Relaxed structures: amorphous SiO2/HfO2 with an oxide layer of 75% Pa and 25% Ta

Each slab has the added oxide between SiO2 below and HfO2 above. Learned potentials melted, quenched and relaxed it. DFT then relaxed only its middle, for up to 12 steps.

A slab (Hf24O116Pa6Si24Ta2), relaxed in r2SCAN:
172
Lattice="10.5 0 0 0 10.5 0 0 0 30" pbc="T T F"
O 4.413 2.258 5.36
O 3.94 5.146 5.41
O 2.058 3.404 5.549
O 4.41 7.723 5.665
O 2.868 0.084 5.821
O 1.858 6.798 5.82
O 5.436 10.142 5.752
Si 3.628 3.621 5.894
O 9.622 7.086 5.868
O 7.02 7.79 6.026
Si 4.308 0.776 6.109
O 0.536 1.276 6.058
Si 3.434 6.524 6.146
O 0.703 9.109 6.239
Si 5.616 8.594 6.315
O 10.113 3.799 6.39
Si 0.883 2.815 6.478
O 7.891 5.193 6.499
Si 0.564 7.515 6.496
Si 8.194 6.815 6.62
Si 1.424 10.497 6.558
O 8.135 2.381 7.211
Si 8.693 3.921 7.163
O 3.928 3.719 7.483
O 4.317 1.161 7.701
O 3.536 6.479 7.756
O 5.439 8.671 7.932
O 1.507 2.741 7.995
O 0.491 7.145 8.093
O 1.609 0.13 8.179
O 6.822 0.281 8.229
O 8.406 7.182 8.2
Si 4.563 2.6 8.438
Si 7.302 1.797 8.495
O 6.127 2.892 8.535
O 8.848 4.271 8.724
Si 1.221 1.483 8.982
Si 9.74 7.282 9.139
Si 6.03 9.64 9.083
O 10.139 1.457 9.265
Si 3.748 6.124 9.302
O 5.105 5.315 9.752
O 7.778 1.934 10.011
O 4.088 2.655 9.953
O 2.482 5.322 9.989
O 3.837 7.555 10.093
O 7.166 9.09 10.093
O 4.894 10.287 10.055
O 9.86 6.01 10.181
O 9.644 8.55 10.159
Si 8.989 4.648 10.274
O 1.861 1.624 10.431
Si 9.257 1.737 10.587
O 7.542 4.997 10.851
Si 8.489 9.325 11.036
O 9.594 3.305 11.125
Si 6.007 5.295 11.146
Si 3.139 2.258 11.168
O 9.125 0.317 11.356
Si 2.342 5.134 11.6
Si 4.322 7.453 11.636
O 5.813 6.83 11.728
Si 4.843 10.412 11.67
O 2.857 3.605 12.033
O 3.766 1.076 12.096
O 4.342 8.951 12.241
O 6.261 0.281 12.322
O 5.482 4.358 12.347
O 0.94 5.189 12.326
O 3.338 6.274 12.281
O 7.998 8.853 12.521
O 0.718 1.591 12.877
Si 7.092 9.89 13.455
O 2.311 9.359 13.679
Pa 0.183 3.758 13.793
O 9.164 5.168 13.789
Ta 1.605 0.502 14.127
O 8.091 0.256 14.338
Pa 4.698 5.019 14.306
O 5.925 9.342 14.411
O 4.568 7.016 14.521
O 9.197 2.752 14.749
Hf 4.057 8.947 14.9
O 1.711 2.429 14.98
O 2.705 5.218 15.059
O 3.27 0.483 15.306
O 0.243 10.382 15.297
O 6.63 5.005 15.359
O 4.575 3.269 15.638
Hf 8.677 5.607 15.648
Hf 9.039 1.077 15.827
O 0.129 4.946 15.927
O 1.68 7.707 15.973
O 9.113 7.487 16.118
Ta 1.92 5.874 16.716
Pa 2.695 2.003 16.824
O 4.324 8.8 16.807
O 7.375 1.48 16.983
O 0.032 2.127 17.014
Pa 0.119 8.67 16.994
Pa 6.264 3.411 17.087
O 8.345 4.328 17.254
O 2.064 3.972 17.413
O 9.122 10.144 17.441
O 1.803 0.036 17.774
O 5.318 4.908 17.997
O 0.498 6.509 17.982
O 4.362 2.005 18.079
O 3.035 6.503 18.115
Pa 10.288 3.657 18.305
Hf 4.596 8.74 18.714
Hf 7.745 0.459 18.874
O 5.679 10.435 19.028
O 6.554 2.902 19.221
O 8.975 2.011 19.334
O 0.467 8.741 19.274
O 1.413 2.152 19.432
O 5.647 7.295 19.37
O 8.125 9.182 19.724
Hf 1.677 10.49 19.75
O 1.356 4.795 19.806
Hf 1.699 6.865 19.808
O 2.922 8.801 19.815
Hf 5.128 5.49 19.914
O 9.382 4.406 19.986
Hf 5.079 1.686 20.073
O 4.134 3.548 20.285
Hf 7.977 3.284 20.678
Hf 2.25 3.378 20.716
O 3.312 0.941 20.797
Hf 9.564 8.707 20.837
O 10.486 0.07 20.931
O 6.971 1.179 20.878
O 6.834 5.017 20.874
O 3.383 6.078 20.854
O 10.446 6.829 20.889
O 1.694 2.241 22.483
O 5.196 2.239 22.48
O 8.696 2.239 22.48
O 1.695 7.492 22.49
O 5.194 7.49 22.485
O 8.7 7.488 22.488
O 1.697 4.966 22.683
O 5.196 4.965 22.681
O 8.699 4.963 22.68
O 1.697 10.214 22.68
O 5.198 10.213 22.677
O 8.701 10.212 22.68
Hf 3.447 0.828 22.965
Hf 6.95 0.826 22.965
Hf 10.448 0.828 22.967
Hf 3.447 6.08 22.973
Hf 6.948 6.077 22.971
Hf 10.447 6.08 22.974
Hf 1.696 3.492 24.069
Hf 5.197 3.49 24.066
Hf 8.697 3.49 24.067
Hf 1.697 8.744 24.073
Hf 5.198 8.743 24.069
Hf 8.699 8.742 24.071
O 3.449 2.197 24.436
O 6.947 2.198 24.434
O 10.444 2.196 24.439
O 3.453 7.448 24.445
O 6.945 7.449 24.44
O 10.445 7.447 24.448
O 3.446 4.638 24.496
O 6.947 4.638 24.494
O 10.447 4.637 24.496
O 3.447 9.89 24.493
O 6.949 9.89 24.492
O 10.45 9.889 24.496

A slab (Hf24O116Pa6Si24Ta2), relaxed in r2SCAN:
172
Lattice="10.5 0 0 0 10.5 0 0 0 30" pbc="T T F"
O 0.461 9.756 5.244
O 0.655 1.933 5.349
O 9.621 7.134 5.439
O 3.019 0.403 5.676
O 9.746 4.379 5.743
Si 1.363 0.512 5.853
Si 9.87 8.713 5.937
O 8.379 9.39 5.927
Si 10.28 2.947 6.334
Si 9.252 5.818 6.386
O 5.738 10.232 6.356
Si 4.124 10.233 6.734
O 7.651 5.815 6.792
O 3.642 8.702 6.794
O 8.962 2.128 6.872
O 4.944 6.432 6.87
Si 7.14 9.61 6.984
O 2.16 6.698 7.333
O 0.056 8.493 7.39
O 1.25 0.537 7.469
Si 3.674 7.267 7.505
O 0.745 3.134 7.649
Si 6.43 6.566 7.584
O 6.796 8.162 7.648
O 10.139 5.967 7.743
Si 0.728 7.141 7.985
O 7.773 0.113 8.097
O 4.055 0.388 8.227
Si 8.644 1.46 8.323
Si 0.999 1.764 8.506
O 7.533 2.349 9.106
O 6.143 5.999 9.106
O 3.961 7.389 9.1
O 10.041 1.385 9.172
O 2.658 4.536 9.456
O 0.833 6.946 9.535
Si 3.799 1.011 9.648
O 2.274 1.718 9.595
O 4.854 2.244 9.951
Si 6.485 2.473 10.321
Si 3.725 8.507 10.397
O 4.1 10.13 10.463
Si 6.162 5.526 10.68
O 6.76 3.987 10.825
O 2.128 8.657 10.797
Si 1.135 7.376 10.995
Pa 2.895 4.07 11.203
O 4.705 5.274 11.336
O 6.728 1.261 11.37
O 7.054 6.64 11.511
O 10.23 7.724 11.693
O 0.81 3.881 11.753
O 4.362 7.962 11.781
O 2.026 6.39 11.937
O 6.914 9.248 12.357
O 3.414 2.158 12.451
Si 6.766 0.329 12.69
Si 7.083 7.662 12.799
O 2.829 10.079 13.092
Si 0.15 4.197 13.18
Si 10.028 7.25 13.244
O 9.952 5.64 13.328
Si 3.663 0.927 13.426
Pa 2.959 7.993 13.435
O 5.309 0.442 13.508
O 9.562 3.066 13.518
O 7.87 1.022 13.644
O 8.527 7.741 13.623
O 6.111 6.998 13.92
O 0.843 7.888 13.979
O 1.4 4.215 14.267
Si 8.335 2.424 14.358
O 7.071 3.446 14.449
O 3.374 6.114 14.576
O 3.975 3.722 14.856
O 3.59 1.089 15.072
Si 2.679 4.731 15.08
Pa 5.91 5.106 15.223
O 3.905 8.876 15.243
O 6.862 9.505 15.313
Ta 5.239 10.344 15.7
O 8.976 2.06 15.804
O 7.676 5.783 15.971
O 0.791 10.064 16.088
O 9.602 7.381 16.174
O 5.487 6.854 16.543
O 1.866 7.145 16.498
Pa 7.593 7.838 16.497
Hf 3.869 2.565 16.622
O 5.513 1.393 16.681
O 2.522 4.523 16.688
Ta 0.526 8.396 16.962
Pa 10.412 1.229 17.118
O 5.376 4.1 17.061
Hf 3.713 7.815 17.051
O 1.949 2.051 17.211
O 5.148 9.415 17.344
O 9.085 9.643 17.255
O 2.265 9.011 18.023
O 10.48 3.18 18.473
O 3.918 2.775 18.762
Pa 1.904 4.165 18.823
O 10.412 8.064 18.774
O 7.299 8.178 18.796
O 9.247 1.173 18.91
O 7.315 3.05 19.036
O 4.306 7.745 18.958
O 3.702 5.305 19.099
O 0.185 5.53 19.11
O 7.294 5.527 19.072
O 0.725 0.012 19.16
Hf 5.598 4.196 19.203
O 7.09 0.115 19.263
Hf 8.901 9.573 19.301
Hf 8.939 4.274 19.443
O 3.639 10.462 19.401
Hf 5.486 9.427 19.49
Si 2.142 9.688 19.593
Hf 7.315 1.66 20.538
O 1.901 2.742 20.465
O 2.043 8.228 20.453
Hf 0.156 1.521 20.581
Hf 3.794 1.634 20.601
Hf 3.785 6.746 20.602
Hf 7.285 6.925 20.586
Hf 0.261 6.97 20.553
O 5.494 2.807 20.727
O 8.988 8.092 20.809
O 9.112 2.883 20.884
O 5.496 5.519 20.962
O 9.003 5.57 21.047
O 1.987 5.666 21.012
O 5.63 8.092 20.975
O 9.042 0.249 21.117
O 1.995 0.255 21.092
O 5.452 0.342 21.083
O 0.258 1.457 22.717
O 3.755 1.458 22.714
O 7.257 1.459 22.715
O 0.26 6.71 22.71
O 3.758 6.709 22.712
O 7.26 6.71 22.711
O 0.254 4.182 22.911
O 3.758 4.182 22.91
O 7.255 4.182 22.909
O 0.257 9.43 22.911
O 3.757 9.431 22.907
O 7.259 9.434 22.909
Hf 2.007 0.046 23.199
Hf 5.508 0.046 23.196
Hf 9.009 0.047 23.2
Hf 2.006 5.295 23.195
Hf 5.507 5.297 23.196
Hf 9.005 5.296 23.197
Hf 0.256 2.709 24.301
Hf 3.756 2.709 24.299
Hf 7.255 2.709 24.299
Hf 0.257 7.957 24.298
Hf 3.757 7.96 24.297
Hf 7.258 7.96 24.297
O 2.007 1.414 24.672
O 5.506 1.413 24.669
O 9.008 1.415 24.672
O 2.006 3.855 24.722
O 5.506 3.855 24.724
O 9.003 3.855 24.725
O 2.006 6.664 24.666
O 5.509 6.665 24.667
O 9.007 6.664 24.668
O 2.008 9.105 24.724
O 5.506 9.106 24.721
O 9.006 9.106 24.726

A slab (Hf24O116Pa6Si24Ta2), relaxed in r2SCAN:
172
Lattice="10.5 0 0 0 10.5 0 0 0 30" pbc="T T F"
O 3.448 8.718 5.27
O 0.634 7.739 5.425
O 6.03 9.548 5.4
O 8.596 8.468 5.758
O 4.009 0.845 5.866
O 7.993 0.663 6.031
Si 2.166 7.961 5.996
Si 4.506 9.771 5.981
O 9.42 3.087 6.15
O 9.349 5.873 6.241
O 2.666 6.396 6.222
Si 7.485 9.611 6.173
O 3.148 3.468 6.333
Si 9.773 7.464 6.314
O 10.472 0.589 6.416
Si 9.185 1.55 6.709
Si 3.411 1.947 6.929
Si 2.521 4.906 6.93
Si 9.834 4.478 6.955
O 0.948 4.583 7.104
O 1.863 9.152 7.11
Si 1.078 0.036 7.471
O 2.069 1.305 7.587
O 4.611 9.432 7.579
O 7.209 9.273 7.735
O 10.144 7.732 7.891
O 4.399 2.02 8.226
O 8.902 1.745 8.309
O 3.348 5.159 8.287
O 9.188 4.302 8.444
Si 5.838 8.989 8.533
O 0.243 10.16 8.811
O 5.655 7.423 8.922
O 6.782 2.682 9.069
Si 8.388 2.991 9.171
Si 10.07 8.746 9.207
Si 5.55 1.589 9.313
O 5.828 10.432 9.446
Si 3.181 5.714 9.774
O 2.806 7.307 10.077
O 8.82 9.322 10.119
O 0.267 7.746 10.239
Si 5.733 6.646 10.392
O 1.751 5.24 10.453
O 4.617 5.483 10.461
O 8.838 2.847 10.733
O 7.113 5.825 10.659
O 5.045 2.011 10.777
Si 1.406 6.828 10.831
O 5.448 7.823 11.467
O 9.614 5.08 11.616
Si 8.508 9.101 11.705
Si 8.233 5.97 11.834
O 8.551 7.518 11.848
O 0.639 2.628 12.033
Si 9.726 3.438 11.964
O 7.059 9.717 12.09
Si 4.606 1.52 12.232
O 4.536 10.378 12.249
O 1.109 6.929 12.404
Si 5.576 9.15 12.408
O 3.163 2.204 12.47
O 9.478 9.625 12.911
Si 1.725 2.191 13.187
O 3.52 6.61 13.22
O 7.784 5.608 13.334
O 5.637 2.046 13.374
O 9.263 3.451 13.531
Si 2.044 7.038 13.699
O 5.365 8.572 13.923
O 1.657 0.805 14.021
O 5.295 4.82 14.204
O 2.125 8.554 14.236
O 1.593 3.357 14.363
Si 9.321 9.055 14.447
Ta 4.932 6.63 14.539
O 9.516 7.437 14.464
Pa 9.511 5.328 14.67
O 1.39 6.087 14.855
O 7.874 9.492 15.079
Pa 5.987 3.1 15.183
O 10.351 9.788 15.448
O 6.505 7.112 15.535
O 3.875 2.533 15.641
Pa 1.898 9.962 15.725
O 8.061 4.699 15.909
O 3.771 6.745 15.948
O 6.389 1.262 16.025
Ta 2.16 3.006 16.154
Pa 6.139 9.603 16.162
O 4.119 9.908 16.197
O 1.461 1.375 16.725
O 0.529 4.429 16.663
O 5.713 4.481 16.897
Hf 1.976 6.152 16.885
O 1.262 8.019 17.022
Hf 7.128 6.201 17.218
O 9 7.104 17.21
O 2.987 4.358 17.277
O 6.24 8.04 17.87
Hf 10.242 8.011 18.49
O 6.425 10.4 18.483
Hf 4.639 4.146 18.63
O 8.177 5.162 18.648
O 3.235 6.472 18.613
O 9.07 9.722 18.585
O 3.531 2.344 18.727
O 8.866 2.408 18.78
O 0.726 6.087 18.774
Pa 10.025 4.197 18.86
O 1.069 9.798 18.859
O 0.907 2.539 18.974
O 6.01 2.642 18.992
O 5.839 5.88 19.039
O 3.914 9.532 19.058
Hf 4.702 7.661 19.249
Hf 10.221 0.822 19.268
Hf 4.822 0.901 19.295
O 8.627 7.564 20.007
Pa 7.535 9.477 20.12
O 3.382 4.41 20.296
Hf 2.317 2.628 20.44
Hf 7.462 2.574 20.423
Hf 2.108 6.134 20.412
Hf 7.395 5.83 20.462
Hf 2.315 9.546 20.458
O 8.694 0.74 20.644
O 8.74 4.2 20.747
O 0.86 7.866 20.728
O 3.388 0.857 20.775
O 0.901 4.358 20.827
O 3.393 7.735 20.827
O 6.127 7.795 20.81
O 0.871 0.817 20.919
O 6.123 0.795 20.886
O 6.181 4.234 20.958
O 7.269 2.544 22.546
O 2.02 2.554 22.545
O 2.022 6.043 22.54
O 7.271 6.046 22.543
O 2.022 9.546 22.544
O 7.272 9.54 22.545
O 4.744 2.544 22.739
O 9.992 2.549 22.736
O 4.746 6.043 22.736
O 9.995 6.046 22.733
O 4.746 9.543 22.736
O 9.998 9.549 22.738
Hf 0.61 0.799 23.029
Hf 5.861 0.793 23.029
Hf 0.613 4.298 23.026
Hf 5.861 4.295 23.029
Hf 0.613 7.795 23.024
Hf 5.864 7.793 23.029
Hf 3.276 2.545 24.127
Hf 8.526 2.546 24.129
Hf 3.277 6.043 24.125
Hf 8.529 6.044 24.126
Hf 3.277 9.542 24.127
Hf 8.527 9.544 24.128
O 1.984 0.801 24.498
O 7.233 0.794 24.499
O 1.985 4.301 24.502
O 7.236 4.298 24.499
O 1.986 7.794 24.496
O 7.236 7.795 24.502
O 9.678 7.794 24.549
O 4.423 0.792 24.552
O 9.674 0.797 24.554
O 4.426 4.294 24.552
O 9.677 4.296 24.552
O 4.426 7.793 24.553

A slab (Hf24O116Pa6Si24Ta2), relaxed in r2SCAN:
172
Lattice="10.5 0 0 0 10.5 0 0 0 30" pbc="T T F"
O 0.962 0.732 5.432
O 6.463 9.793 5.378
O 8.982 10.395 5.439
O 8.366 7.775 5.616
O 3.79 0.089 5.66
O 9.45 2.54 5.68
O 7.145 3.904 5.759
Si 9.97 1.032 6.04
O 9.337 5.275 5.989
Si 7.912 9.303 5.957
O 4.889 5.607 6.062
O 4.597 8.189 6.107
Si 5.062 9.721 6.216
Si 2.286 0.317 6.296
O 4.737 3.018 6.302
Si 8.681 3.822 6.327
Si 5.747 4.28 6.494
Si 9.066 6.73 6.671
Si 4.341 6.861 6.967
O 0.046 7.358 7.001
O 1.889 9.407 7.008
O 2.49 1.681 7.169
O 2.732 6.909 7.313
Si 3.699 2.698 7.492
Si 1.471 7.931 7.565
O 7.829 9.237 7.591
O 9.979 0.842 7.655
O 5.452 10.163 7.756
O 8.748 3.639 7.947
O 8.011 6.479 7.931
O 3.157 4.156 8.032
O 6.177 4.528 8.045
O 5.326 6.929 8.277
Si 6.807 9.943 8.646
O 4.516 2.015 8.711
O 0.675 4.201 8.671
Si 6.609 5.971 8.652
O 7.677 0.736 9.124
Si 9.322 0.726 9.135
O 1.326 8.233 9.11
Si 9.754 3.601 9.201
Si 2.167 4.333 9.338
O 9.831 2.101 9.832
O 6.646 8.967 9.936
O 9.815 9.864 9.882
O 2.122 5.697 10.229
O 6.561 6.296 10.231
Si 4.063 2.197 10.28
O 2.699 3.122 10.305
Si 0.51 8.858 10.338
O 9.172 4.55 10.376
Si 5.94 7.751 10.753
O 3.763 0.748 10.898
O 4.411 8.181 10.963
O 0.141 7.473 11.121
O 5.222 2.858 11.215
O 1.56 9.719 11.2
Si 1.32 6.374 11.509
Si 9.472 4.63 11.966
O 0.5 5.133 12.209
Pa 3.375 9.673 12.195
O 6.485 7.469 12.324
O 2.336 7.114 12.524
O 8.45 5.706 12.622
O 9.287 3.223 12.704
O 5.929 4.819 12.745
Si 5.562 3.23 12.759
O 5.42 10.13 12.885
Si 6.936 6.021 13.023
O 6.808 2.403 13.398
O 4.212 3.086 13.66
O 2.674 0.888 13.822
O 8.424 8.863 13.819
O 1.457 9.249 13.859
O 4.271 8.238 14.15
O 9.896 1.034 14.338
Ta 8.567 2.329 14.29
Pa 6.286 8.912 14.27
O 0.131 6.811 14.404
Si 3.199 2.248 14.583
O 6.868 6.485 14.587
Pa 2.261 7.58 14.743
O 2.366 5.415 14.795
O 1.741 2.877 15.038
Hf 1.088 0.324 15.213
Ta 9.338 8.003 15.212
O 9.277 3.802 15.273
Pa 0.636 4.765 15.602
O 3.905 1.706 15.941
O 7.719 1.725 15.92
O 10.372 9.267 15.974
O 2.612 9.492 16.139
O 5.783 9.994 16.095
O 7.571 8.314 16.182
O 9.191 6.292 16.343
O 6.538 4.028 16.642
O 1.376 6.722 16.678
Pa 7.231 5.936 16.855
Hf 4.041 0.027 16.966
O 1.129 1.127 17.137
O 5.394 6.514 17.358
Hf 7.076 2.38 17.635
O 0.223 4.652 17.9
Hf 6.855 9.513 17.895
O 5.61 1.06 18.147
O 8.202 0.634 18.349
O 4.984 8.911 18.395
O 3.184 5.376 18.541
O 7.905 7.892 18.532
Hf 1.388 6.287 18.593
Si 1.609 1.204 18.661
O 3.184 0.706 18.757
O 8.137 3.854 18.818
Hf 4.653 6.785 19.202
O 2.72 7.785 19.26
O 1.463 2.664 19.38
O 5.229 4.185 19.494
O 0.853 0.077 19.6
Hf 10.234 3.907 19.746
O 0.192 7.607 19.729
Hf 4.935 0.682 20.09
O 6.59 6.339 20.116
O 6.615 9.945 20.106
Hf 3.2 4.112 20.219
O 1.262 5.048 20.296
Hf 8.44 7.465 20.334
Hf 8.239 0.66 20.355
O 6.673 2.075 20.373
Hf 6.923 4.223 20.43
Pa 1.655 8.933 20.593
O 9.08 5.556 20.742
O 9.375 2.365 20.818
O 3.956 2.296 20.89
O 3.934 5.864 20.945
O 9.171 9.351 20.907
O 3.726 9.552 20.884
O 2.611 0.596 22.51
O 7.864 0.602 22.496
O 2.612 4.085 22.517
O 7.864 4.097 22.496
O 2.614 7.583 22.509
O 7.866 7.595 22.493
O 5.135 0.597 22.694
O 10.389 0.597 22.706
O 5.137 4.095 22.699
O 10.39 4.096 22.709
O 5.138 7.594 22.69
O 10.392 7.598 22.701
Hf 4.017 2.345 22.996
Hf 9.274 2.348 22.988
Hf 4.019 5.843 22.995
Hf 9.275 5.848 22.984
Hf 4.021 9.344 22.987
Hf 9.276 9.347 22.985
Hf 1.357 0.593 24.097
Hf 6.605 0.598 24.079
Hf 1.355 4.092 24.101
Hf 6.609 4.098 24.081
Hf 1.357 7.593 24.095
Hf 6.608 7.597 24.076
O 7.896 5.851 24.448
O 7.896 9.348 24.446
O 0.205 2.345 24.525
O 2.648 2.338 24.474
O 5.456 2.347 24.515
O 7.895 2.351 24.453
O 0.204 5.848 24.521
O 2.647 5.842 24.469
O 5.457 5.851 24.515
O 0.205 9.345 24.522
O 2.648 9.339 24.458
O 5.457 9.347 24.509

A slab (Hf24O116Pa6Si24Ta2), relaxed in r2SCAN:
172
Lattice="10.5 0 0 0 10.5 0 0 0 30" pbc="T T F"
O 3.967 4.629 5.347
O 3.258 1.998 5.583
O 1.226 3.705 5.639
O 4.621 7.228 5.68
Si 2.859 3.557 5.942
O 6.643 5.344 6.01
Si 5.016 5.669 6.094
O 6.356 9.007 6.345
O 9.648 1.973 6.411
O 9.304 4.615 6.39
O 8.404 7.239 6.448
O 3.869 9.921 6.399
Si 10.417 3.417 6.621
Si 4.815 8.59 6.614
O 8.76 9.915 6.572
Si 3.644 0.997 6.829
Si 8.084 5.656 6.775
Si 7.81 8.662 6.977
Si 8.967 0.831 7.36
O 5.014 1.647 7.418
O 2.965 3.715 7.554
O 4.716 5.544 7.672
O 7.546 1.38 7.918
O 2.458 1.23 7.971
O 0.539 3.223 8.14
O 4.599 8.04 8.144
O 2.336 6.853 8.328
O 8.011 5.58 8.404
Si 2.073 2.758 8.506
Si 6.07 1.26 8.565
Si 3.93 6.607 8.57
O 7.625 8.585 8.61
O 9.85 0.458 8.654
O 5.637 10.237 8.933
O 10.43 6.488 9.128
O 0.984 8.976 9.219
Si 1.225 7.376 9.392
Si 9.094 5.707 9.61
O 5.747 2.235 9.829
Si 6.82 9.431 9.751
Si 0.191 10.245 9.819
O 2.613 2.931 9.994
O 4.312 6.468 10.136
O 9.51 4.237 10.194
O 7.547 0.241 10.421
O 1.238 0.81 10.354
O 8.38 6.502 10.798
O 1.612 7.034 10.916
Si 2.332 1.735 11.036
O 6.655 8.466 11.031
Si 5.797 3.037 11.22
O 9.799 9.892 11.17
O 7.264 3.666 11.335
O 4.74 4.247 11.27
O 3.584 0.805 11.454
Si 8.846 3.497 11.467
O 9.208 1.914 11.64
Si 4.716 5.82 11.567
Si 8.576 0.397 11.662
Si 7.418 7.256 11.839
O 3.298 8.721 11.954
O 6.118 6.332 12.218
Si 2.425 7.4 12.247
O 1.666 2.509 12.279
O 5.501 2.221 12.597
O 3.48 6.192 12.607
Si 3.548 10.164 12.634
O 9.287 4.287 12.81
O 7.88 0.07 13.081
O 8.422 7.681 13.06
O 2.242 0.003 13.534
O 1.372 7.571 13.456
O 4.946 10.094 13.452
Pa 1.17 1.778 14.128
Si 5.004 2.575 14.104
Hf 10.114 8.042 14.172
O 4.781 4.167 14.28
O 3.561 1.962 14.648
O 1.546 3.939 14.613
O 10.205 10.083 14.573
Ta 9.102 4.319 14.695
O 9.652 2.488 14.806
Pa 6.554 10.197 14.804
O 7.404 4.938 14.991
O 10.099 5.941 14.976
O 6.081 1.787 15.066
O 6.61 8.134 15.094
Pa 3.108 4.857 15.454
O 4.278 6.391 15.994
O 10.375 8.068 16.147
O 1.459 1.487 16.174
O 4.884 10.128 16.262
Pa 6.45 6.509 16.422
Pa 10.131 10.477 16.689
O 4.077 3.38 16.841
O 9.215 4.311 16.809
O 8.251 9.622 16.826
Pa 3.658 1.112 16.901
Hf 10.265 6.216 17.077
O 1.535 5.044 17.346
O 1.551 9.795 17.25
O 8.653 1.707 17.363
O 8.395 6.827 17.551
O 6.064 5.07 17.741
O 6.274 7.999 18.151
Ta 8.844 3.224 18.329
O 5.353 1.516 18.359
Hf 5.07 3.565 18.643
O 2.906 2.339 18.746
O 0.29 7.447 18.66
Hf 8.236 8.575 18.727
O 0.117 2.424 18.792
O 3.476 10.253 18.813
O 3.289 7.769 18.882
O 9.968 10.039 19.003
Hf 1.61 3.936 19.114
Hf 1.677 9.014 19.06
O 7.102 3.206 19.155
O 9.921 4.87 19.193
O 3.66 4.81 19.391
Hf 5.058 9.015 19.395
O 7.055 9.986 19.536
Hf 6.615 1.326 20.248
Hf 10.469 1.136 20.382
Hf 3.34 1.168 20.397
Hf 3.252 6.478 20.412
Hf 10.345 6.469 20.398
O 1.63 10.447 20.513
O 1.537 5.27 20.587
O 8.739 7.724 20.559
O 8.606 1.918 20.661
O 4.968 2.619 20.732
O 5.001 0.039 20.79
O 4.914 7.673 20.842
O 1.536 2.497 20.867
O 1.528 7.749 20.851
O 3.292 1.298 22.489
O 6.789 1.3 22.488
O 10.287 1.298 22.485
O 3.291 6.548 22.488
O 6.785 6.549 22.49
O 10.29 6.547 22.485
O 3.293 3.825 22.681
O 6.786 3.826 22.682
O 10.291 3.823 22.68
O 3.292 9.075 22.681
O 6.788 9.077 22.68
O 10.29 9.075 22.68
Hf 1.542 2.709 22.968
Hf 5.039 2.708 22.972
Hf 8.539 2.71 22.969
Hf 1.54 7.961 22.967
Hf 5.04 7.958 22.971
Hf 8.539 7.961 22.969
Hf 3.292 0.044 24.072
Hf 6.79 0.046 24.072
Hf 10.291 0.048 24.069
Hf 3.292 5.295 24.072
Hf 6.789 5.294 24.073
Hf 10.291 5.295 24.069
O 1.536 1.341 24.442
O 5.044 1.339 24.448
O 8.542 1.339 24.444
O 1.537 6.589 24.438
O 5.04 6.588 24.446
O 8.541 6.586 24.439
O 1.543 4.147 24.495
O 5.038 4.145 24.503
O 8.539 4.145 24.495
O 1.542 9.399 24.493
O 5.041 9.396 24.499
O 8.539 9.397 24.495
